Relaxed structures: Pm-3m LuMg(100) on P63/mmc Hf(10-10)

6 cells of LuMg(100) on 5 of Hf(10-10), with [012] along [2-423]; the film is strained by +0.9% and −4.1% in the plane and +2.0% along its normal. The learned potential PET-MAD placed the film on the substrate, for up to three pairs of terminations. DFT then relaxed up to 6 Å on each side of the interface, with the rest of the substrate held and the rest of the film rigid, and the same atoms of each slab alone.

The strained slab of Pm-3m LuMg(100) alone (24 Lu and 24 Mg atoms), relaxed in r2SCAN+rVV10:
48
Lattice="-6.3655 5.022 0 -3.1827 -10.0441 0 0 0 26.88" pbc="T T F"
Lu -3.979 -5.466 6.864
Lu -8.753 -3.792 6.864
Lu -5.57 -2.118 6.864
Lu -2.388 -0.444 6.864
Lu -7.162 1.23 6.864
Lu -3.979 2.904 6.864
Mg -4.775 -7.977 8.69
Mg -6.366 -4.629 8.69
Mg -3.184 -2.955 8.69
Mg -7.958 -1.281 8.69
Mg -4.775 0.393 8.69
Mg -6.366 3.741 8.69
Lu -3.979 -5.466 10.555
Lu -8.753 -3.792 10.555
Lu -5.571 -2.118 10.555
Lu -2.388 -0.444 10.555
Lu -7.162 1.23 10.555
Lu -3.979 2.904 10.555
Mg -4.776 -7.977 12.448
Mg -6.367 -4.629 12.448
Mg -3.185 -2.955 12.448
Mg -7.959 -1.281 12.448
Mg -4.776 0.393 12.448
Mg -6.367 3.741 12.448
Lu -3.98 -5.466 14.339
Lu -8.755 -3.792 14.339
Lu -5.572 -2.118 14.339
Lu -2.389 -0.444 14.339
Lu -7.163 1.23 14.339
Lu -3.98 2.904 14.339
Mg -4.773 -7.977 16.188
Mg -6.364 -4.629 16.188
Mg -3.181 -2.955 16.188
Mg -7.955 -1.281 16.188
Mg -4.773 0.393 16.188
Mg -6.364 3.741 16.188
Lu -3.977 -5.467 18.073
Lu -8.751 -3.793 18.073
Lu -5.569 -2.119 18.073
Lu -2.386 -0.445 18.073
Lu -7.16 1.229 18.073
Lu -3.977 2.903 18.073
Mg -4.773 -7.98 20.017
Mg -6.365 -4.632 20.017
Mg -3.182 -2.958 20.017
Mg -7.956 -1.284 20.017
Mg -4.773 0.39 20.017
Mg -6.365 3.738 20.017

The interface (50 Hf, 24 Lu and 24 Mg atoms), relaxed in r2SCAN+rVV10:
98
Lattice="-6.3655 5.022 0 -3.1827 -10.0441 0 0 0 40.32" pbc="T T F"
Hf -6.383 -6.273 6.735
Hf -3.2 -6.273 6.735
Hf -6.383 -1.251 6.735
Hf -3.2 -1.251 6.735
Hf -6.383 3.771 6.735
Hf -7.972 -3.765 7.625
Hf -4.789 -3.765 7.625
Hf -1.606 -3.765 7.625
Hf -4.789 1.257 7.625
Hf -1.606 1.257 7.625
Hf -4.784 -6.273 9.404
Hf -7.966 -1.251 9.404
Hf -4.784 -1.251 9.404
Hf -1.601 -1.251 9.404
Hf -4.784 3.771 9.404
Hf -3.191 -8.787 10.349
Hf -6.374 -3.765 10.349
Hf -3.191 -3.765 10.349
Hf -6.374 1.257 10.349
Hf -3.191 1.257 10.349
Hf -6.365 -6.278 12.176
Hf -3.183 -6.278 12.176
Hf -6.365 -1.256 12.176
Hf -3.183 -1.256 12.176
Hf -6.365 3.767 12.176
Hf -7.957 -3.767 13.095
Hf -4.774 -3.767 13.095
Hf -1.591 -3.767 13.095
Hf -4.774 1.255 13.095
Hf -1.591 1.255 13.095
Hf -4.749 -6.291 14.908
Hf -4.772 -1.254 14.922
Hf -1.59 -1.278 14.935
Hf -7.954 -1.228 14.933
Hf -4.795 3.784 14.904
Hf -6.377 -3.747 15.827
Hf -3.171 1.242 15.826
Hf -3.177 -8.786 15.921
Hf -3.21 -3.785 15.877
Hf -6.335 1.28 15.875
Hf -6.365 -6.272 17.438
Hf -3.182 -1.252 17.623
Hf -6.35 -1.25 17.617
Hf -3.12 -6.246 17.741
Hf -6.414 3.74 17.741
Hf -1.589 -3.763 18.512
Hf -4.744 -8.538 18.568
Hf -7.986 -4.009 18.589
Hf -4.913 -3.805 18.587
Hf -4.625 1.296 18.588
Mg -6.354 -6.274 20.347
Mg -7.735 -1.728 20.259
Mg -1.766 -0.742 20.275
Mg -4.752 -1.255 20.43
Mg -3.152 -4.512 20.911
Mg -6.383 2.008 20.904
Lu -3.898 -7.287 22.155
Lu -8.792 -5.294 22.195
Lu -5.803 -3.626 22.331
Lu -3.729 1.129 22.337
Lu -2.473 -2.188 22.795
Lu -7.043 -0.315 22.794
Mg -6.342 -6.278 24.215
Mg -3.354 -4.75 24.288
Mg -6.17 2.236 24.301
Mg -8.026 -2.94 24.382
Mg -1.498 0.439 24.382
Mg -4.759 -1.253 24.495
Lu -3.964 -7.113 26.279
Lu -8.738 -5.439 26.279
Lu -5.556 -3.765 26.279
Lu -2.373 -2.091 26.279
Lu -7.147 -0.417 26.279
Lu -3.964 1.257 26.279
Mg -6.351 -6.276 28.171
Mg -3.169 -4.602 28.171
Mg -7.943 -2.928 28.171
Mg -4.76 -1.254 28.171
Mg -1.577 0.42 28.171
Mg -6.351 2.095 28.171
Lu -3.966 -7.112 30.03
Lu -8.74 -5.438 30.03
Lu -5.557 -3.764 30.03
Lu -2.375 -2.09 30.03
Lu -7.149 -0.416 30.03
Lu -3.966 1.258 30.03
Mg -6.347 -6.272 31.89
Mg -3.164 -4.598 31.89
Mg -7.938 -2.923 31.89
Mg -4.755 -1.249 31.89
Mg -1.573 0.425 31.89
Mg -6.347 2.099 31.89
Lu -3.959 -7.112 33.756
Lu -8.733 -5.438 33.756
Lu -5.55 -3.764 33.756
Lu -2.368 -2.09 33.756
Lu -7.142 -0.416 33.756
Lu -3.959 1.258 33.756

The strained slab of Pm-3m LuMg(100) alone (24 Lu and 24 Mg atoms), relaxed in r2SCAN+rVV10:
48
Lattice="-6.3655 5.022 0 -3.1827 -10.0441 0 0 0 26.88" pbc="T T F"
Mg -6.345 -6.263 6.716
Mg -3.161 -4.587 6.716
Mg -7.935 -2.916 6.715
Mg -4.753 -1.242 6.715
Mg -1.571 0.432 6.715
Mg -6.346 2.105 6.716
Lu -3.957 -7.101 8.748
Lu -8.732 -5.425 8.749
Lu -5.55 -3.752 8.749
Lu -2.366 -2.077 8.75
Lu -7.14 -0.406 8.749
Lu -3.957 1.27 8.749
Mg -6.345 -6.263 10.652
Mg -3.162 -4.589 10.652
Mg -7.936 -2.915 10.653
Mg -4.754 -1.241 10.653
Mg -1.571 0.433 10.653
Mg -6.345 2.107 10.652
Lu -3.958 -7.1 12.538
Lu -8.732 -5.426 12.538
Lu -5.549 -3.752 12.538
Lu -2.367 -2.078 12.538
Lu -7.141 -0.404 12.538
Lu -3.958 1.27 12.538
Mg -6.345 -6.263 14.43
Mg -3.162 -4.589 14.43
Mg -7.936 -2.915 14.43
Mg -4.754 -1.241 14.43
Mg -1.571 0.433 14.43
Mg -6.345 2.107 14.43
Lu -3.96 -7.1 16.289
Lu -8.734 -5.426 16.289
Lu -5.551 -3.752 16.289
Lu -2.368 -2.078 16.289
Lu -7.142 -0.404 16.289
Lu -3.96 1.27 16.289
Mg -6.341 -6.259 18.149
Mg -3.158 -4.585 18.149
Mg -7.932 -2.911 18.149
Mg -4.749 -1.237 18.149
Mg -1.567 0.437 18.149
Mg -6.341 2.111 18.149
Lu -3.953 -7.099 20.015
Lu -8.727 -5.425 20.015
Lu -5.544 -3.751 20.015
Lu -2.361 -2.077 20.015
Lu -7.136 -0.403 20.015
Lu -3.953 1.271 20.015
